Relaxed structures: Ti3TaAl2C2

Films of Ti3TaAl2C2 with (11-20) faces were cut to different thicknesses. Each has the bulk's composition, and bare surfaces. The in-plane lattice was held at the bulk's, and all atoms relaxed.

The (11-20) surface of Ti3TaAl2C2 (P3m1), 4.6 Å film, relaxed in r2SCAN:
24
Lattice="13.8088 0 0 0 5.286 0 0 0 16.0385" pbc="T T F"
Ti 13.695 2.721 6.492
C 12.652 4.435 6.523
Ti 6.862 0.752 6.618
Ta 11.475 0.801 6.612
Al 9.162 2.442 6.646
Ti 4.536 2.761 6.613
C 5.71 4.39 6.557
Al 2.268 1.077 6.655
Ti 0.036 0.031 8.019
C 5.695 1.75 8.019
C 12.718 1.793 8.019
Ti 6.87 3.497 8.019
Ta 11.423 3.539 8.019
Al 2.202 3.613 8.019
Al 9.157 5.171 8.019
Ti 4.527 5.282 8.019
Ti 6.862 0.752 9.421
Ta 11.475 0.801 9.427
Al 2.268 1.077 9.384
Al 9.162 2.442 9.392
Ti 4.536 2.761 9.425
Ti 13.695 2.721 9.547
C 5.71 4.39 9.482
C 12.652 4.435 9.515

The (11-20) surface of Ti3TaAl2C2 (P3m1), 4.6 Å film, relaxed in PBEsol:
24
Lattice="13.7285 0 0 0 5.2617 0 0 0 16.0385" pbc="T T F"
Ti 13.64 2.714 6.524
C 12.587 4.409 6.527
Ti 6.811 0.761 6.624
Ta 11.392 0.79 6.635
Al 9.105 2.459 6.64
Ti 4.512 2.744 6.624
C 5.677 4.374 6.562
Al 2.256 1.048 6.654
Ti 0.034 0.025 8.019
C 5.657 1.745 8.019
C 12.643 1.775 8.019
Ti 6.825 3.485 8.019
Ta 11.362 3.513 8.019
Al 2.197 3.597 8.019
Al 9.086 5.149 8.019
Ti 4.506 5.255 8.019
Ti 6.811 0.761 9.414
Ta 11.392 0.79 9.403
Al 2.256 1.048 9.384
Al 9.105 2.459 9.399
Ti 4.512 2.744 9.415
Ti 13.64 2.714 9.514
C 5.677 4.374 9.476
C 12.587 4.409 9.512

The (11-20) surface of Ti3TaAl2C2 (P3m1), 6.1 Å film, relaxed in r2SCAN:
32
Lattice="13.8088 0 0 0 5.286 0 0 0 17.5577" pbc="T T F"
Ta 11.48 0.785 6.547
Ti 13.703 2.707 6.459
C 12.654 4.422 6.519
Ti 6.87 0.719 6.583
Ti 4.554 2.783 6.56
C 5.679 4.415 6.556
Al 2.257 1.152 6.899
Al 9.148 2.41 6.852
C 5.706 1.758 7.913
Al 2.247 3.655 7.895
Al 9.158 5.161 7.9
Ti 0.005 0.003 8.049
C 12.667 1.751 7.971
Ti 6.864 3.528 8.048
Ta 11.432 3.517 8.016
Ti 4.541 5.284 8.054
Ti 6.864 0.885 9.51
Ta 11.432 0.874 9.542
Ti 0.005 2.646 9.508
Ti 4.541 2.641 9.504
C 5.706 4.401 9.644
C 12.667 4.394 9.587
Al 2.247 1.012 9.663
Al 9.158 2.518 9.658
Al 2.257 3.795 10.658
Al 9.148 5.053 10.706
Ti 4.554 0.14 10.998
C 5.679 1.772 11.002
C 12.654 1.779 11.039
Ti 6.87 3.362 10.975
Ta 11.48 3.428 11.011
Ti 13.703 0.064 11.099

The (11-20) surface of Ti3TaAl2C2 (P3m1), 6.1 Å film, relaxed in PBEsol:
32
Lattice="13.7285 0 0 0 5.2617 0 0 0 17.5577" pbc="T T F"
Ti 13.633 2.693 6.481
C 12.592 4.4 6.526
Ti 6.814 0.732 6.588
Ta 11.405 0.78 6.568
Ti 4.539 2.754 6.565
C 5.646 4.393 6.57
Al 9.089 2.421 6.838
Al 2.247 1.13 6.897
C 5.671 1.75 7.932
Al 2.237 3.631 7.891
Al 9.092 5.149 7.905
C 12.597 1.742 7.976
Ta 11.37 3.501 8.023
Ti 0.006 0 8.059
Ti 6.816 3.515 8.053
Ti 4.517 5.256 8.062
Ti 6.816 0.885 9.505
Ta 11.37 0.87 9.535
Ti 0.006 2.631 9.499
Ti 4.517 2.625 9.496
C 5.671 4.381 9.625
C 12.597 4.373 9.581
Al 2.237 1 9.667
Al 9.092 2.518 9.653
Al 2.247 3.761 10.66
Al 9.089 5.052 10.72
Ti 4.539 0.123 10.992
C 5.646 1.762 10.988
C 12.592 1.769 11.032
Ti 6.814 3.362 10.969
Ta 11.405 3.411 10.99
Ti 13.633 0.062 11.077

The (11-20) surface of Ti3TaAl2C2 (P3m1), 7.6 Å film, relaxed in r2SCAN:
40
Lattice="13.8088 0 0 0 5.286 0 0 0 19.077" pbc="T T F"
Ta 11.467 0.796 6.541
Ti 13.697 2.698 6.478
C 5.708 4.41 6.549
C 12.639 4.42 6.49
Ti 6.898 0.737 6.585
Ti 4.541 2.788 6.59
Al 9.137 2.431 6.804
Al 2.271 1.12 6.875
C 5.715 1.758 7.93
Ti 4.566 0.004 8.01
Ti 13.797 0.01 7.983
C 12.655 1.752 7.987
Ti 6.867 3.514 8.005
Ta 11.417 3.518 7.964
Al 2.242 3.639 8.026
Al 9.16 5.182 7.975
Al 2.262 0.85 9.538
Ti 6.884 0.886 9.538
Ta 11.397 0.876 9.538
Ti 4.545 2.632 9.538
Ti 13.787 2.626 9.538
Al 9.138 2.699 9.538
C 5.715 4.4 9.538
C 12.653 4.389 9.538
Ti 4.566 0.004 11.067
Ti 13.797 0.01 11.094
C 5.715 1.758 11.147
C 12.655 1.752 11.09
Ti 6.867 3.514 11.072
Ta 11.417 3.518 11.113
Al 2.242 3.639 11.051
Al 9.16 5.182 11.102
Al 2.271 1.12 12.202
Al 9.137 2.431 12.273
Ti 6.898 0.737 12.492
Ta 11.467 0.796 12.536
Ti 4.541 2.788 12.487
C 5.708 4.41 12.528
Ti 13.697 2.698 12.599
C 12.639 4.42 12.587

The (11-20) surface of Ti3TaAl2C2 (P3m1), 7.6 Å film, relaxed in PBEsol:
40
Lattice="13.7285 0 0 0 5.2617 0 0 0 19.077" pbc="T T F"
Ti 13.633 2.688 6.509
C 12.572 4.399 6.501
Ti 6.844 0.748 6.599
Ta 11.39 0.793 6.565
Ti 4.523 2.762 6.604
C 5.675 4.388 6.566
Al 9.08 2.455 6.777
Al 2.26 1.083 6.86
Ti 13.718 0.007 7.991
C 12.586 1.745 7.993
C 5.679 1.751 7.953
Ti 6.825 3.502 8.013
Ta 11.352 3.501 7.975
Al 2.231 3.606 8.022
Al 9.096 5.176 7.98
Ti 4.538 5.261 8.018
Al 2.25 0.85 9.538
Ti 6.831 0.882 9.538
Ta 11.346 0.872 9.538
Ti 4.524 2.622 9.538
Ti 13.704 2.613 9.538
Al 9.079 2.671 9.538
C 5.68 4.38 9.538
C 12.583 4.369 9.538
Ti 13.718 0.007 11.086
C 12.586 1.745 11.084
C 5.679 1.751 11.123
Ti 6.825 3.502 11.064
Ta 11.352 3.501 11.102
Al 2.231 3.606 11.055
Al 9.096 5.176 11.097
Ti 4.538 5.261 11.059
Al 2.26 1.083 12.217
Al 9.08 2.455 12.3
Ti 6.844 0.748 12.478
Ta 11.39 0.793 12.512
Ti 4.523 2.762 12.473
C 5.675 4.388 12.511
Ti 13.633 2.688 12.568
C 12.572 4.399 12.576
